Relaxed structures: amorphous As50Sb11Sn9Te30

A learned potential made each cell by melting and quenching, and DFT then relaxed it at 0 K.

A cell of the glass, with its volume free (As49Sb11Sn9Te29), relaxed in r2SCAN+rVV10:
98
Lattice="14.2847 0 0 0 14.2847 0 0 0 14.2847" pbc="T T T"
As 9.534 6.509 0.172
As 13.132 11.133 0.518
Te 5.972 0.615 0.643
As 7.925 9.963 0.801
As 10.834 12.014 0.815
As 13.333 0.666 0.913
As 11.015 8.34 0.915
As 7.482 7.527 1.156
As 2.084 13.38 1.342
As 9.663 3.195 1.513
Sb 4.226 10.151 1.536
Te 1.256 4.409 1.78
As 9.665 0.822 2.238
As 12.036 3.249 2.301
Sn 3.429 2.452 2.352
Te 5.426 4.477 2.375
Te 3.49 7.664 2.672
Sn 0.648 8.778 2.662
As 2.091 11.331 2.672
As 0.6 0.36 2.899
As 7.241 0.805 2.983
Te 11.965 5.758 3.099
Sb 8.537 6.743 3.602
Te 6.155 10.591 3.55
As 7.266 3.201 3.658
Te 13.358 12.624 3.673
Sb 0.36 5.892 3.992
Te 9.492 9.324 4.201
Te 10.799 1.968 4.347
Te 3.234 12.503 4.686
Te 12.404 9.122 4.998
Te 3.837 1.83 5.365
Te 6.368 6.615 5.509
As 6.923 13.375 5.516
Te 14.192 3.518 5.657
Te 1 9.177 5.653
As 6.19 2.949 5.879
Sn 5.094 9.329 5.95
Sn 11.883 13.844 6.051
As 9.078 12.361 6.243
Sb 0.811 12.02 6.292
As 7.818 1.2 6.468
Sn 8.009 9.922 6.583
Sn 2.436 3.808 6.843
Sb 11.41 7.069 6.811
Te 0.133 0.661 7.062
Te 3.332 6.333 7.223
Te 12.479 11.329 7.792
As 5.951 12.645 7.765
Te 9.397 4.4 7.906
As 3.712 13.547 7.964
Te 13.95 6.951 8.095
As 2.728 11.275 8.11
Sb 7.194 6.123 8.48
Te 9.537 8.497 8.53
As 7.214 0.298 8.736
Te 10.755 0.742 8.725
As 9.097 12.996 8.673
Te 5.734 3.536 9.303
As 1.811 3.165 9.359
Sn 13.498 4.207 9.405
Sb 12.875 13.403 9.757
As 5.33 10.644 10.031
As 4.127 0.078 10.228
Te 4.648 8.127 10.319
Te 1.399 11.333 10.343
Sb 1.561 0.754 10.542
As 9.79 3.928 10.53
Sb 3.555 4.694 10.665
Sb 0.902 8.188 10.941
As 11.176 5.956 11.029
As 7.531 10.581 11.219
As 7.909 5.364 11.311
As 11.208 11.975 11.405
Te 12.832 1.962 11.613
As 12.63 8.614 11.688
As 6.885 12.926 11.754
Te 0.439 5.358 11.929
Sb 4.133 12.24 11.916
Sn 6.034 2.067 12.097
As 9.321 7.256 12.108
As 13.249 10.889 12.313
As 9.245 0.604 12.517
Te 5.756 7.412 12.888
As 2.275 1.342 13.031
As 3.75 3.325 12.97
As 12.354 5.303 13.135
As 6.235 10.026 13.229
As 11.296 13.656 13.207
As 9.721 2.935 13.343
As 7.503 4.03 13.355
Te 2.002 9.114 13.517
As 0.09 2.404 13.697
As 10.015 10.083 13.735
As 12.983 7.581 13.904
As 0.181 13.098 14.018
As 7.935 13.355 13.955
Sn 3 6.446 14.276

A cell of the glass, with its volume free (As51Sb11Sn9Te31), relaxed in r2SCAN+rVV10:
102
Lattice="14.557 0 0 0 14.557 0 0 0 14.557" pbc="T T T"
Sb 8.134 6.602 0.281
As 7.231 10.884 0.481
As 12.857 11.88 0.495
Te 13.389 7.853 0.869
Te 0.843 11.384 0.912
Sn 10.198 2.749 0.979
As 1.964 8.071 0.963
As 4.495 8.366 1.304
Te 7.463 1.675 1.364
As 3.929 11.866 1.676
Te 13.561 14.294 1.786
As 1.953 5.723 1.904
As 12.752 5.55 2.017
Te 10.075 9.567 2.249
As 7.464 9.182 2.26
Sb 5.918 3.814 2.624
Te 3.566 2.168 2.696
Sb 8.862 5.308 2.845
As 6.032 12.839 2.781
As 4.122 9.936 3.212
As 0.574 11.378 3.529
Te 0.037 2.183 3.573
As 0.104 5.656 3.635
Te 3.912 6.21 3.593
Sb 11.545 13.256 3.587
As 11.161 6.504 3.67
As 12.736 10.806 3.719
As 12.064 2.607 4.035
As 1.456 9.12 4.007
As 6.448 10.688 4.003
As 13.816 7.91 4.321
Sb 4.119 13.922 4.401
Te 8.197 14.402 4.578
Te 7.491 6.893 4.822
Sn 0.569 14.016 4.908
Sn 3.106 3.754 5.246
As 9.489 3.677 5.423
As 11.773 4.737 5.352
Te 6.013 3.271 5.637
Te 9.033 11.891 5.6
Te 10.383 8.963 5.867
As 12.626 13.819 5.964
As 12.71 10.549 6.24
Sb 6.02 0.449 6.309
As 12.156 1.653 6.303
As 1.708 9.398 6.504
As 13.947 8.384 6.736
Te 1.957 1.095 6.824
Te 4.561 12.215 6.786
As 9.727 1.692 6.92
Sb 8.321 5.369 7.103
Te 0.659 11.717 7.116
Te 3.611 6.437 7.411
Te 5.902 8.267 7.536
Te 0.496 5.453 7.911
Sb 10.891 6.493 8.002
Sn 10.194 13.151 8.008
Sn 8.693 9.69 8.204
As 3.022 13.806 8.367
Sn 13.783 2.849 8.577
As 2.872 2.959 9.286
Te 7.849 14.059 9.316
As 4.444 1.028 9.597
Te 10.88 10.961 9.605
Te 11.894 0.329 9.682
Sb 9.698 2.086 9.694
As 1.098 7.226 9.785
Te 11.674 4.354 9.914
As 3.466 6.579 10.024
Te 6.34 4.301 10.115
Sn 6.474 7.149 10.087
Te 9.318 7.534 10.255
As 4.598 11.974 10.329
As 6.711 10.757 10.394
As 3.571 9.701 10.569
As 0.93 2.565 10.813
As 1.067 0.093 10.855
As 3.875 4.346 11.071
As 14.5 10.495 11.469
As 13.058 8.468 11.575
As 3.37 0.294 11.693
Sb 8.49 12.145 11.81
As 5.626 9.047 11.859
As 0.15 6.67 12.042
Sb 12.693 1.432 12.528
As 2.134 10.028 12.602
As 13.109 12.258 12.603
As 4.216 12.675 12.659
As 2.241 7.604 13.064
As 0.075 14.159 13.071
Sn 6.99 2.923 13.169
As 8.338 9.638 13.238
Sn 1.674 3.873 13.26
Te 9.529 4.616 13.287
Te 6.508 13.726 13.253
As 11.581 7.972 13.54
Te 10.386 0.419 13.737
Te 3.486 1.67 13.937
As 10.544 10.15 14.222
Te 5.624 5.255 14.393
As 4.878 10.429 14.417
Te 13.648 3.225 14.458

A cell of the glass, with its volume free (As49Sb11Sn9Te29), relaxed in r2SCAN+rVV10:
98
Lattice="14.2656 0 0 0 14.2656 0 0 0 14.2656" pbc="T T T"
Te 0.96 9.322 0.054
Sb 0.676 3.589 0.227
As 8.094 1.23 0.372
Te 11.878 11.206 0.372
Te 10.888 8.554 0.455
As 10.807 3.858 0.746
Te 4.415 13.941 0.713
As 4.841 3.427 0.916
As 7.914 5.135 0.963
As 5.529 5.839 0.968
Sb 8.343 11.977 1.064
Te 2.195 5.678 1.346
Sb 14.007 7.145 1.347
Te 4.694 9.726 1.41
Sb 8.24 9.077 1.487
Te 1.435 1.155 2.008
As 9.591 2.129 2.103
Te 12.84 4.004 2.42
As 2.668 11.205 2.364
Sb 12.84 0.74 2.623
As 5.713 2.833 3.14
As 7.996 3.896 3.089
Te 13.867 12.421 3.424
As 2.118 9.249 3.799
Sn 10.35 6.766 3.853
As 3.804 12.752 4.006
Te 7.888 14.185 4.042
As 4.472 4.791 4.182
Te 6.616 6.386 4.333
Te 8.858 9.316 4.251
Te 11.346 11.419 4.275
Te 1.715 3.171 4.434
As 5.651 11.173 4.363
As 4.394 9.013 4.748
As 11.006 3.212 4.864
Te 12.687 8.11 5.023
As 13.966 5.802 5.096
As 12.356 1.197 5.287
Sn 10.278 13.793 5.549
As 3.601 1.836 5.632
As 0.815 10.243 5.646
As 1.888 6.601 5.938
As 2.511 12.08 6.019
Sb 8.657 3.525 6.147
Sb 6.506 0.072 6.511
As 4.653 3.903 6.508
As 9.772 5.942 6.492
As 6.245 11.653 6.707
As 0.982 13.88 6.718
Sn 7.409 7.603 6.813
Sb 12.156 4.617 6.861
As 4.047 8.988 7.204
As 1.603 8.612 7.401
As 2.606 1.173 7.823
As 2.793 5.095 7.757
Te 9.476 10.278 7.777
As 4.066 11.384 7.831
Te 0.94 3.217 7.945
As 8.826 14.151 7.887
As 12.412 12.709 8.246
As 9.071 2.253 8.517
Sb 12.169 10.102 8.563
As 0.545 12.624 8.82
Te 11.643 1.948 8.96
Te 6.292 5.871 9.012
Te 13.42 6.176 9.353
Te 5.195 2.3 9.463
Sn 10.605 7.195 9.735
As 6.337 9.9 9.753
As 8.315 11.463 9.961
As 7.654 7.862 10.162
As 11.27 13.761 10.185
Sb 4.371 13.94 10.153
As 0.373 0.364 10.362
Te 2.921 6.898 10.649
Sn 13.987 3.536 10.797
Sn 7.522 3.628 10.792
As 11.556 9.514 11.11
Sn 0.411 8.028 11.36
Te 2.853 11.116 11.374
Te 6.717 13.575 11.66
As 2.341 0.534 11.885
As 5.121 10.002 11.93
As 9.322 10.221 11.91
As 12.982 13.771 11.905
Te 2.568 3.175 12.026
Te 9.646 5.854 12.211
Sn 13.699 10.932 12.211
Te 9.53 1.444 12.402
As 7.595 7.472 12.586
As 5.58 6.003 12.734
As 3.97 7.891 12.825
Te 13.373 5.936 13.039
As 9.925 12.256 13.202
Te 12.007 1.993 13.532
As 6.941 3.266 13.879
Sn 5.889 11.782 13.895
Sb 1.791 13.34 14.174

A cell of the glass, with its volume free (As51Sb11Sn9Te31), relaxed in r2SCAN+rVV10:
102
Lattice="14.4701 0 0 0 14.4701 0 0 0 14.4701" pbc="T T T"
As 4.511 14.128 0.091
Sb 4.305 9.457 0.207
As 13.295 13.765 0.263
As 10.042 3.939 0.502
As 13.98 2.637 0.717
Te 6.439 3.352 0.709
Sn 3.365 4.187 0.683
As 11.32 7.434 1.32
Te 6.702 14.032 1.53
Te 4.474 6.798 1.72
As 13.622 8.207 1.794
As 13.123 10.584 1.841
Te 10.127 0.114 1.936
Te 0.443 4.788 1.97
As 1.178 10.717 2.066
As 1.746 13.168 2.121
Te 9.424 10.362 2.535
Te 4.573 11.052 2.687
As 13.883 13.497 2.726
As 13.901 1.473 2.87
Te 3.654 2.331 3.101
As 11.158 5.656 3.084
Te 8.624 6.265 3.136
As 11.509 1.912 3.306
Sb 6.734 9.463 3.376
Sn 6.424 4.308 3.536
Sb 10.347 12.569 4.037
Sn 5.671 0.166 4.239
As 3.799 7.547 4.165
Te 1.196 7.172 4.301
Sn 1.25 3.18 4.376
Te 7.849 2.087 4.725
As 7.915 12.853 5.156
Te 12.114 6.896 5.288
Sn 9.695 8.475 5.432
As 11.424 0.843 5.544
Te 1.178 10.951 5.466
As 4.211 5.502 5.568
As 7.104 10.577 5.79
As 4.945 11.738 5.948
As 13.401 13.866 6.044
As 0.847 1.049 6.235
As 1.731 5.264 6.165
Te 12.39 3.162 6.396
Te 11.149 10.971 6.636
Sn 13.59 9.304 6.987
Sb 3.371 9.882 7.144
As 2.869 14.268 7.064
Te 5.373 7.159 7.238
As 8.822 4.997 7.278
Sb 6.998 2.959 7.75
As 1.795 12.167 7.739
Sn 8.102 13.087 7.805
Te 3.364 3.259 7.866
As 5.454 12.939 8.085
As 14.132 2.095 8.166
As 9.503 8.343 8.229
As 12.799 14.442 8.377
Te 9.014 1.137 8.662
As 12.933 6.144 8.703
Te 1.167 7.554 8.671
Te 10.742 4.308 9.033
As 8.019 6.522 9.111
Sb 9.567 10.982 9.263
Sn 2.389 1.117 9.482
As 5.042 10.969 9.525
Sn 3.844 5.593 9.717
Te 13.341 10.912 9.748
As 0.145 13.3 9.669
As 11.429 7.843 9.807
Te 6.184 3.857 10.484
As 4.656 0.209 10.616
As 14.308 5.614 10.822
As 9.871 6.118 10.808
Sb 1.145 9.432 10.79
As 7.14 10.518 10.788
Sb 3.4 12.389 11.173
As 7.636 13.795 11.28
Te 10.274 13.384 11.529
Te 12.897 3.484 11.552
Sb 6.802 7.957 11.671
Te 13.562 14.419 11.81
As 0.876 2.279 11.885
As 8.498 2.956 11.851
Te 4.056 7.866 12.028
Te 2.273 4.629 12.225
Sb 13.689 7.831 12.301
As 4.989 1.396 12.752
As 7.188 11.893 12.826
Te 10.048 9.187 12.879
As 7.449 1.033 13.068
Te 10.679 1.913 13.417
As 4.808 11.99 13.367
As 8.072 4.704 13.576
Te 11.835 5.647 13.937
As 12.892 11.437 13.988
Sb 10.201 11.822 13.988
As 1.195 13.694 14.126
As 1.614 1.696 14.225
As 1.706 10.055 14.224
Te 7.735 8.506 14.276
As 0.832 7.719 14.467

A cell of the glass, with its volume free (As49Sb11Sn9Te29), relaxed in r2SCAN+rVV10:
98
Lattice="14.326 0 0 0 14.326 0 0 0 14.326" pbc="T T T"
As 11.408 6.337 0.005
As 9.116 0.609 0.233
As 11.331 13.785 0.279
Te 2.088 1.084 0.46
As 8.615 4.447 0.517
As 8.508 6.964 0.464
As 4.398 12.448 0.698
Sb 5.055 9.717 0.963
Te 5.946 6.624 1.239
As 12.344 1.403 1.437
Te 13.502 8.564 1.541
Sn 10.948 9.714 1.473
As 14.073 12.133 1.514
Te 0.476 4.848 1.645
As 6.22 13.763 1.596
Sn 3.208 3.614 1.672
As 11.69 12.258 2.201
Te 7.614 10.136 2.292
Sb 0.226 0.274 2.502
As 11.8 6.286 2.482
As 9.666 7.548 2.69
Sn 1.542 10.22 2.728
Te 3.169 12.849 2.959
Te 6.151 3.479 3.471
Te 10.613 3.959 3.455
As 6.988 12.295 3.489
Sn 13.98 3.408 4.059
Te 4.387 9.128 4.113
Te 2.405 2.379 4.351
As 4.762 11.595 4.712
Sb 8.331 4.074 5.129
Te 10.973 14.02 5.219
As 10.883 9.946 5.255
Te 0.373 11.4 5.334
As 7.686 6.693 5.432
As 0.116 8.297 5.354
As 0.261 5.758 5.507
As 11.199 7.492 5.567
As 8.563 10.118 5.889
Sn 4.669 3.334 5.985
As 0.037 14.029 6.115
Sb 8.484 12.853 6.208
Te 6.311 0.856 6.44
As 2.572 5.995 6.459
As 2.251 8.463 6.777
Te 10.818 1.911 6.878
As 2.313 14.311 7.049
As 14.264 2.654 7.115
As 5.996 5.863 7.084
Sn 2.784 11.614 7.12
As 9.425 6.887 7.161
As 12.919 8.12 7.24
As 12.108 10.464 7.37
As 13.628 4.973 7.695
Sb 5.167 8.294 8.004
As 2.248 2.96 8.098
As 8.555 9.016 8.061
As 13.434 13.689 8.424
As 1.608 5.259 8.658
As 12.685 1.68 8.755
Te 5.632 11.36 8.832
Sb 7.547 4.585 8.868
Te 9.2 13.358 8.954
As 1.171 8.396 9.093
Sb 7.006 0.921 9.164
As 10.531 9.926 9.238
As 4.676 13.81 9.431
As 1.444 14.065 9.369
Te 1.087 10.931 9.628
Te 4.938 4.112 9.982
As 11.568 7.751 9.98
As 1.518 2.041 10.268
Te 3.55 7.787 10.255
Te 7.616 6.86 10.558
Sb 7.7 11.43 10.89
As 10.707 4.526 11.33
Te 13.315 4.952 11.312
Sn 3.751 10.564 11.473
As 9.99 6.923 11.706
Sn 11.4 13.058 11.786
As 4.294 13.465 11.819
Sn 3.859 2.072 11.854
Sb 12.893 9.068 11.91
Te 13.814 0.324 12.015
Te 9.636 1.103 12.039
As 6.755 13.685 12.101
Te 6.303 9.529 12.642
As 7.221 3.974 12.776
Sb 5.329 5.933 12.753
Te 2.773 4.557 13.017
Te 10.417 9.995 13.03
As 13.601 6.824 13.316
Te 0.472 12.061 13.287
As 10.866 4.025 13.756
Te 2.132 9.537 13.819
Sb 13.991 2.634 13.962
Te 5.886 2.126 14.058
As 7.796 12.845 14.245

A cell of the glass, with its volume free (As51Sb11Sn9Te31), relaxed in r2SCAN+rVV10:
102
Lattice="14.5531 0 0 0 14.5531 0 0 0 14.5531" pbc="T T T"
As 6.754 7.295 0.02
Sn 4.86 13.689 0.041
Te 5.736 2.217 0.079
Te 2.88 11.242 0.055
Te 8.815 14.242 0.394
Te 1.2 7.272 0.569
As 13.42 8.483 0.825
As 14.105 12.732 1.13
Te 13.096 0.652 1.206
Te 7.272 11.369 1.158
Te 9.061 7.201 1.343
Te 5.452 9.263 1.311
Te 13.478 4.487 1.797
Te 9.725 3.463 2.042
As 12.155 6.79 2.139
Te 3.272 3.927 2.173
Te 11.353 11.188 2.422
Sn 10.818 13.935 2.411
Sb 7.805 1.39 2.58
As 2.008 1.707 2.68
As 1.124 12.969 3.021
Te 5.456 13.379 2.969
Sn 1.234 5.982 3.23
As 0.863 10.492 3.215
As 8.89 10.929 3.326
Te 5.984 6.065 3.8
Sb 7.849 8.275 3.759
Sb 12.248 3.042 3.973
Te 13.494 7.755 4.266
Te 3.696 0.541 4.462
As 9.535 0.472 4.493
Sb 5.179 3.206 4.547
As 2.821 7.868 4.8
As 2.811 10.342 4.751
As 13.943 13.289 4.794
As 13.777 10.793 5.135
Te 0.482 2.825 5.187
Sb 8.207 12.787 5.179
As 9.715 7.528 5.522
Sb 12.127 5.509 5.63
Te 6.296 9.805 5.942
As 8.625 5.391 6.107
Sb 5.107 7.132 6.333
Te 7.321 2.328 6.483
As 1.124 7.894 6.538
Te 10.33 11.49 6.523
Te 3.503 4.313 6.563
As 1.22 10.378 6.717
Te 1.064 13.623 6.756
As 5.851 0.224 7.093
Te 11.642 1.137 7.09
Te 14.267 4.705 7.311
As 10.459 4.773 7.624
Sn 8.636 9.165 7.659
Sn 14.387 1.478 7.846
As 4.577 12.05 7.829
As 7.229 6.273 7.902
As 3.589 9.834 8.348
Sn 5.756 4.099 8.648
As 4.204 1.165 8.74
As 1.99 6.827 8.858
As 13.789 8.743 8.939
Sn 10.552 13.584 8.895
As 7.399 14.086 8.948
As 10.629 6.858 8.977
As 6.659 11.75 9.093
Te 13.269 12.187 9.12
As 3.134 13.458 9.283
As 13.025 6.442 9.437
As 5.456 8.758 9.701
Te 9.263 3.285 9.908
As 4.275 6.585 9.892
As 12.123 10.063 10.244
Sb 12.05 2.886 10.364
As 2.403 10.583 10.377
As 1.109 8.417 10.541
As 5.846 0.767 10.598
As 9.005 5.9 10.618
Te 0.984 3.727 10.887
As 11.141 0.619 11.365
As 5.994 11.783 11.473
As 4.342 13.556 11.463
Sb 13.453 13.937 11.461
As 4.429 9.855 11.727
As 6.508 4.35 11.76
Sb 13.902 6.039 11.998
Te 9.814 11.977 11.994
As 8.028 2.48 12.31
As 13.476 10.251 12.28
As 4.621 2.823 12.351
Te 7.702 8.497 12.42
Te 3.696 6.818 12.46
As 11.994 4.254 12.705
As 10.086 5.8 12.862
As 12.171 12.222 13.092
Sb 2.521 4.316 13.171
As 12.236 8.326 13.202
As 8.166 4.442 13.827
As 1.164 13.014 13.834
Sn 10.766 1.899 14.037
Sn 9.79 9.746 14.049
Te 2.388 0.752 14.524
